Relaxed structures from a DFT study of SiHMe3 adsorbed on a free monolayer of WSe2

They can include metastable forms and reference structures, such as a clean host or a free molecule. Learned potentials proposed many of the starting structures, and made any amorphous part.

A slab (C3H10Se32SiW16), relaxed in r2SCAN+rVV10 with the first atom held:
62
Lattice="13.1999 0 0 -6.5999 11.4314 0 0 0 24" pbc="T T F"
Se 1.65 0.953 5
Se 4.95 0.953 5
Se 8.249 0.953 5
Se 11.549 0.953 5
Se -0.001 3.811 4.999
Se 3.3 3.811 5
Se 6.599 3.811 5
Se 9.899 3.811 5
Se -1.651 6.669 4.999
Se 1.65 6.669 5
Se 4.949 6.669 5
Se 8.25 6.669 5
Se -3.301 9.527 5.001
Se -0.001 9.527 4.999
Se 3.299 9.527 5
Se 6.6 9.527 5
W 0 1.906 6.664
W 3.3 1.905 6.663
W 6.599 1.906 6.664
W 9.899 1.906 6.664
W -1.651 4.764 6.664
W 1.649 4.763 6.665
W 4.95 4.763 6.665
W 8.249 4.764 6.664
W -3.301 7.621 6.665
W -0.002 7.622 6.663
W 3.299 7.622 6.665
W 6.601 7.622 6.663
W -4.95 10.48 6.665
W -1.65 10.48 6.665
W 1.649 10.479 6.664
W 4.95 10.479 6.664
Se 1.65 0.954 8.329
Se 4.95 0.953 8.33
Se 8.249 0.953 8.329
Se 11.55 0.953 8.329
Se -0.003 3.81 8.329
Se 3.299 3.808 8.327
Se 6.601 3.81 8.33
Se 9.899 3.811 8.329
Se -1.65 6.669 8.329
Se 1.647 6.67 8.327
Se 4.952 6.67 8.327
Se 8.249 6.669 8.329
Se -3.3 9.527 8.329
Se 0 9.526 8.329
Se 3.299 9.528 8.33
Se 6.599 9.527 8.329
H 1.71 4.795 10.764
H 4.847 4.815 10.801
H 3.284 7.507 10.806
C 1.729 4.799 11.857
C 4.798 4.812 11.893
C 3.253 7.463 11.898
H 1.703 3.759 12.191
H 4.821 3.771 12.222
H 0.812 5.284 12.2
H 2.355 7.994 12.224
H 5.702 5.301 12.264
H 4.12 8.009 12.275
Si 3.252 5.686 12.484
H 3.234 5.672 13.976

A slab (C3H10Se32SiW16), relaxed in r2SCAN+rVV10 with the first atom held:
62
Lattice="13.1999 0 0 -6.5999 11.4314 0 0 0 24" pbc="T T F"
Se 1.65 0.953 5
Se 4.949 0.953 5
Se 8.249 0.954 5
Se 11.549 0.954 4.999
Se -0.001 3.811 4.999
Se 3.299 3.811 4.999
Se 6.599 3.811 5
Se 9.899 3.811 5
Se -1.651 6.669 5
Se 1.648 6.67 4.999
Se 4.949 6.669 5.001
Se 8.249 6.67 5
Se -3.3 9.527 5
Se -0.002 9.527 5
Se 3.298 9.527 4.999
Se 6.6 9.527 4.999
W -0.001 1.906 6.664
W 3.299 1.906 6.664
W 6.599 1.906 6.664
W 9.899 1.906 6.664
W -1.651 4.764 6.664
W 1.649 4.764 6.663
W 4.949 4.762 6.664
W 8.249 4.764 6.664
W -3.301 7.622 6.665
W -0.001 7.622 6.664
W 3.297 7.623 6.664
W 6.601 7.623 6.664
W -4.95 10.48 6.664
W -1.651 10.48 6.665
W 1.649 10.48 6.664
W 4.949 10.48 6.663
Se 1.649 0.953 8.329
Se 4.949 0.954 8.33
Se 8.249 0.953 8.329
Se 11.549 0.953 8.328
Se -0.001 3.811 8.328
Se 3.297 3.811 8.329
Se 6.601 3.811 8.329
Se 9.899 3.812 8.328
Se -1.651 6.669 8.329
Se 1.647 6.668 8.328
Se 4.949 6.67 8.323
Se 8.25 6.668 8.33
Se -3.301 9.527 8.33
Se 0 9.527 8.33
Se 3.299 9.529 8.329
Se 6.599 9.53 8.329
H 4.948 4.882 10.823
H 3.342 7.578 10.813
H 6.483 7.616 10.826
C 4.949 4.922 11.916
C 3.368 7.555 11.906
C 6.438 7.609 11.919
H 2.465 7.041 12.245
H 4.078 4.365 12.267
H 5.843 4.399 12.264
H 7.355 7.138 12.283
H 3.318 8.587 12.26
H 6.439 8.648 12.256
Si 4.916 6.696 12.512
H 4.91 6.697 14.004

A slab (C3H10Se32SiW16), relaxed in r2SCAN+rVV10 with the first atom held:
62
Lattice="13.1999 0 0 -6.5999 11.4314 0 0 0 24" pbc="T T F"
Se 1.65 0.953 5
Se 4.95 0.953 5.001
Se 8.249 0.952 5
Se 11.551 0.953 4.999
Se 0.001 3.81 4.999
Se 3.3 3.81 5.001
Se 6.599 3.81 5
Se 9.9 3.811 4.998
Se -1.649 6.669 5
Se 1.651 6.668 5.001
Se 4.95 6.668 5.001
Se 8.25 6.669 4.999
Se -3.299 9.527 5
Se 0.001 9.527 5.001
Se 3.3 9.526 5
Se 6.601 9.526 4.998
W 0.002 1.906 6.666
W 3.3 1.905 6.665
W 6.6 1.906 6.665
W 9.899 1.907 6.662
W -1.649 4.763 6.662
W 1.65 4.763 6.665
W 4.95 4.763 6.665
W 8.25 4.764 6.663
W -3.3 7.621 6.664
W 0.001 7.621 6.665
W 3.301 7.621 6.665
W 6.6 7.621 6.664
W -4.95 10.479 6.663
W -1.649 10.479 6.665
W 1.651 10.479 6.665
W 4.951 10.477 6.662
Se 1.65 0.951 8.331
Se 4.95 0.953 8.33
Se 8.251 0.954 8.33
Se 11.549 0.952 8.321
Se -0.001 3.812 8.33
Se 3.299 3.81 8.33
Se 6.601 3.811 8.329
Se 9.9 3.812 8.327
Se -1.65 6.667 8.328
Se 1.65 6.668 8.33
Se 4.951 6.669 8.33
Se 8.25 6.668 8.328
Se -3.3 9.526 8.329
Se 0.001 9.527 8.33
Se 3.301 9.527 8.33
Se 6.601 9.526 8.328
H -0.043 1.889 10.863
H 10.085 1.895 10.961
H 5.015 10.675 10.988
H 10.693 3.31 11.821
C 10.616 2.22 11.858
H 6.518 10.498 11.894
C 5.54 10.986 11.894
Si 12.3 1.416 11.991
H 9.996 1.959 12.72
H 4.977 10.603 12.75
C -0.068 1.915 13.591
H 0.925 1.468 13.677
H 0.048 2.998 13.654
H -0.654 1.591 14.455

A slab (C3H10Se32SiW16), relaxed in r2SCAN+rVV10 with the first atom held:
62
Lattice="13.1999 0 0 -6.5999 11.4314 0 0 0 24" pbc="T T F"
Se 1.65 0.953 5
Se 4.95 0.953 5.002
Se 8.25 0.953 5.001
Se 11.55 0.953 4.999
Se 0 3.811 5
Se 3.301 3.811 5
Se 6.6 3.811 5.001
Se 9.9 3.811 5
Se -1.65 6.669 5
Se 1.651 6.669 4.998
Se 4.95 6.668 4.999
Se 8.25 6.669 4.999
Se -3.3 9.528 5
Se 0 9.528 5
Se 3.3 9.528 4.999
Se 6.601 9.527 4.999
W 0 1.905 6.664
W 3.3 1.906 6.665
W 6.601 1.906 6.666
W 9.9 1.905 6.664
W -1.65 4.764 6.665
W 1.651 4.765 6.663
W 4.95 4.764 6.665
W 8.249 4.765 6.664
W -3.301 7.622 6.664
W 0.002 7.622 6.664
W 3.301 7.622 6.663
W 6.6 7.622 6.663
W -4.95 10.48 6.665
W -1.65 10.479 6.666
W 1.65 10.48 6.665
W 4.95 10.479 6.663
Se 1.649 0.953 8.33
Se 4.95 0.953 8.33
Se 8.251 0.953 8.33
Se 11.55 0.952 8.329
Se 0.003 3.81 8.326
Se 3.3 3.812 8.33
Se 6.6 3.812 8.33
Se 9.898 3.81 8.328
Se -1.65 6.672 8.327
Se 1.653 6.67 8.328
Se 4.95 6.67 8.329
Se 8.248 6.67 8.329
Se -3.3 9.526 8.33
Se 0.001 9.526 8.33
Se 3.301 9.527 8.329
Se 6.599 9.527 8.329
H -0.056 5.696 10.834
H -1.617 2.979 10.876
H -3.192 5.667 10.869
C -0.077 5.697 11.926
C -1.586 3.024 11.968
C -3.146 5.666 11.962
H -0.685 2.499 12.294
H 10.75 2.472 12.345
H 0.843 5.221 12.274
H 9.152 5.17 12.329
H -3.177 6.707 12.293
H -0.06 6.738 12.255
Si -1.596 4.801 12.554
H -1.578 4.815 14.046
